Relaxed structures: CuZn(110) on Y2SiO5(001) (X2 oxyorthosilicate structure)

The metal film is strained to fit the substrate, and the learned potential PET-MAD placed it. DFT then relaxed the substrate's upper half and the film's two nearest planes, with the rest of the film rigid.

The strained film alone (36 Cu and 36 Zn atoms), relaxed in r2SCAN+rVV10:
72
Lattice="-2.8204 6.0694 0 -13.0612 -6.0694 0 0 0 27.764" pbc="T T F"
Zn -13.334 1.113 14.09
Zn -6.818 2.853 14.162
Zn -12.238 -2.627 15.549
Zn -14.62 -1.535 15.642
Zn -5.653 -0.757 15.683
Zn -1.126 -0.431 15.701
Zn -8.026 0.386 15.687
Zn -10.448 1.437 15.651
Cu -12.122 -5.123 15.843
Zn -3.478 0.713 15.765
Cu -9.904 -3.554 15.923
Cu -7.818 -2.095 15.945
Cu -10.123 -1.059 15.878
Cu -12.451 -0.172 15.876
Cu -1.344 2.062 15.862
Cu -3.69 3.165 15.905
Cu -5.793 1.735 15.997
Cu -8.349 2.875 15.987
Cu -6.055 4.284 15.951
Zn -12.957 -4.051 17.942
Zn -10.932 -2.28 17.915
Cu -13.235 -1.483 17.915
Cu -15.536 -0.49 17.94
Zn -13.466 1.008 17.897
Zn -8.582 -3.319 18.01
Cu -6.419 -1.973 18.046
Cu -8.809 -0.836 18.014
Zn -4.209 -0.717 18.028
Cu -11.15 0.207 17.966
Zn -6.615 0.47 18.022
Cu -1.995 0.588 17.997
Zn -9.033 1.625 18.025
Cu -4.371 1.737 18.044
Cu -6.828 2.912 18.029
Zn -2.226 3.074 17.986
Zn -4.619 4.182 18.018
Zn -11.941 -3.153 20.163
Cu -9.765 -2.141 20.163
Zn -14.333 -1.804 20.163
Zn -7.588 -1.13 20.163
Cu -12.156 -0.792 20.163
Cu -5.411 -0.118 20.163
Zn -9.979 0.219 20.163
Cu -14.547 0.556 20.163
Zn -3.234 0.894 20.163
Cu -7.802 1.231 20.163
Zn -12.37 1.568 20.163
Cu -1.057 1.905 20.163
Zn -5.625 2.242 20.163
Cu -10.194 2.579 20.163
Cu -3.448 3.254 20.163
Zn -8.017 3.591 20.163
Cu -5.84 4.603 20.163
Zn -3.663 5.614 20.163
Zn -12.923 -4.839 22.218
Cu -10.746 -3.827 22.218
Zn -8.569 -2.816 22.218
Cu -13.137 -2.478 22.218
Cu -6.392 -1.804 22.218
Zn -10.96 -1.467 22.218
Zn -4.215 -0.792 22.218
Cu -8.783 -0.455 22.218
Zn -13.352 -0.118 22.218
Cu -2.038 0.219 22.218
Zn -6.607 0.556 22.218
Cu -11.175 0.894 22.218
Cu -4.43 1.568 22.218
Zn -8.998 1.905 22.218
Zn -2.253 2.58 22.218
Cu -6.821 2.917 22.218
Zn -4.644 3.928 22.218
Cu -2.467 4.94 22.218

The substrate's slab alone (40 O, 8 Si and 16 Y atoms), relaxed in r2SCAN+rVV10:
64
Lattice="-2.8204 6.0694 0 -13.0612 -6.0694 0 0 0 27.764" pbc="T T F"
O -8.947 -0.247 5.5
O -1.006 -0.247 5.5
Y -14.642 -1.059 5.669
Y -6.701 -1.059 5.669
O -13.717 -2.97 5.752
O -8.597 3.099 5.752
O -11.09 -5.138 6.25
O -5.97 0.931 6.25
O -10.925 -1.92 6.462
Y -9.966 1.644 6.514
Y -2.025 1.644 6.514
O -5.805 4.149 6.462
Si -9.483 -1.318 6.63
Si -4.363 4.751 6.63
O -8.233 -2.395 6.711
O -3.113 3.675 6.711
Y -12.323 -3.008 7.683
Si -13.267 0.547 7.696
Si -5.326 0.547 7.696
Y -7.203 3.062 7.683
O -13.658 -1.07 7.769
O -5.717 -1.07 7.769
O -11.691 0.838 7.824
O -3.75 0.838 7.824
O -9.261 -0.473 8.027
O -1.32 -0.473 8.027
O -9.256 2.332 8.432
O -1.315 2.332 8.432
O -11.341 -4.798 8.832
O -6.22 1.272 8.832
Y -7.558 -1.705 9.018
Y -2.437 4.365 9.018
Y -10.282 0.82 9.632
Y -2.341 0.82 9.632
O -11.735 -2.318 9.757
O -6.615 3.751 9.757
O -8.624 -3.265 10.244
O -3.503 2.805 10.244
O -8.608 -0.451 10.629
O -3.487 5.618 10.629
O -14.128 -1.785 10.864
O -6.187 -1.785 10.864
Si -12.539 -1.532 10.92
Si -4.598 -1.532 10.92
O -12.133 0.084 10.855
O -4.192 0.084 10.855
Y -10.678 -4.023 10.982
Y -5.558 2.046 10.982
Si -8.376 0.364 12.038
Si -0.435 0.364 12.038
O -9.621 1.449 11.966
O -1.68 1.449 11.966
O -12.049 -5.124 12.223
Y -7.911 -2.611 12.167
O -6.929 0.946 12.223
Y -2.791 3.458 12.167
O -11.82 -1.95 12.324
O -6.699 4.119 12.324
O -9.266 -4.092 12.905
O -4.146 1.977 12.905
Y -11.157 0.069 12.951
Y -3.216 0.069 12.951
O -8.922 -0.717 13.157
O -3.802 5.353 13.157

The strained film alone (36 Cu and 36 Zn atoms), relaxed in r2SCAN+rVV10:
72
Lattice="-2.8204 6.0694 0 -13.0612 -6.0694 0 0 0 27.764" pbc="T T F"
Zn -12.895 -3.774 14.678
Zn -8.541 -1.751 14.678
Zn -10.933 -0.403 14.678
Zn -4.188 0.272 14.678
Zn -13.324 0.946 14.678
Zn -6.579 1.621 14.678
Zn -8.97 2.969 14.678
Zn -2.225 3.644 14.678
Zn -4.617 4.992 14.678
Cu -10.718 -2.764 15.235
Cu -13.11 -1.415 15.235
Cu -6.365 -0.741 15.235
Cu -15.501 -0.066 15.235
Cu -8.756 0.608 15.235
Cu -2.011 1.282 15.235
Cu -11.147 1.957 15.235
Cu -4.402 2.631 15.235
Cu -6.794 3.98 15.235
Cu -11.702 -4.455 17.011
Cu -14.093 -3.106 17.011
Cu -7.348 -2.432 17.011
Cu -9.739 -1.083 17.011
Cu -2.994 -0.408 17.011
Cu -12.131 0.266 17.011
Cu -5.386 0.94 17.011
Cu -7.777 2.289 17.011
Cu -3.423 4.312 17.011
Zn -9.525 -3.443 17.343
Zn -11.917 -2.094 17.343
Zn -5.171 -1.42 17.343
Zn -14.308 -0.746 17.343
Zn -7.563 -0.071 17.343
Zn -0.818 0.603 17.343
Zn -9.954 1.278 17.343
Zn -3.209 1.952 17.343
Zn -5.601 3.301 17.343
Zn -12.897 -3.781 19.403
Cu -10.72 -2.769 19.403
Zn -8.543 -1.758 19.403
Cu -13.111 -1.421 19.403
Cu -6.366 -0.746 19.403
Zn -10.934 -0.409 19.403
Cu -15.503 -0.072 19.403
Zn -4.189 0.265 19.403
Cu -8.758 0.602 19.403
Zn -13.326 0.94 19.403
Cu -2.012 1.277 19.403
Zn -6.581 1.614 19.403
Cu -11.149 1.951 19.403
Cu -4.404 2.626 19.403
Zn -8.972 2.963 19.403
Zn -2.227 3.637 19.403
Cu -6.795 3.974 19.403
Zn -4.618 4.986 19.403
Cu -11.701 -4.455 21.458
Zn -9.524 -3.444 21.458
Cu -14.092 -3.107 21.458
Cu -7.347 -2.432 21.458
Zn -11.916 -2.095 21.458
Zn -5.17 -1.421 21.458
Cu -9.739 -1.083 21.458
Zn -14.307 -0.746 21.458
Cu -2.993 -0.409 21.458
Zn -7.562 -0.072 21.458
Cu -12.13 0.265 21.458
Zn -0.817 0.602 21.458
Cu -5.385 0.94 21.458
Zn -9.953 1.277 21.458
Zn -3.208 1.951 21.458
Cu -7.776 2.288 21.458
Zn -5.599 3.3 21.458
Cu -3.423 4.312 21.458
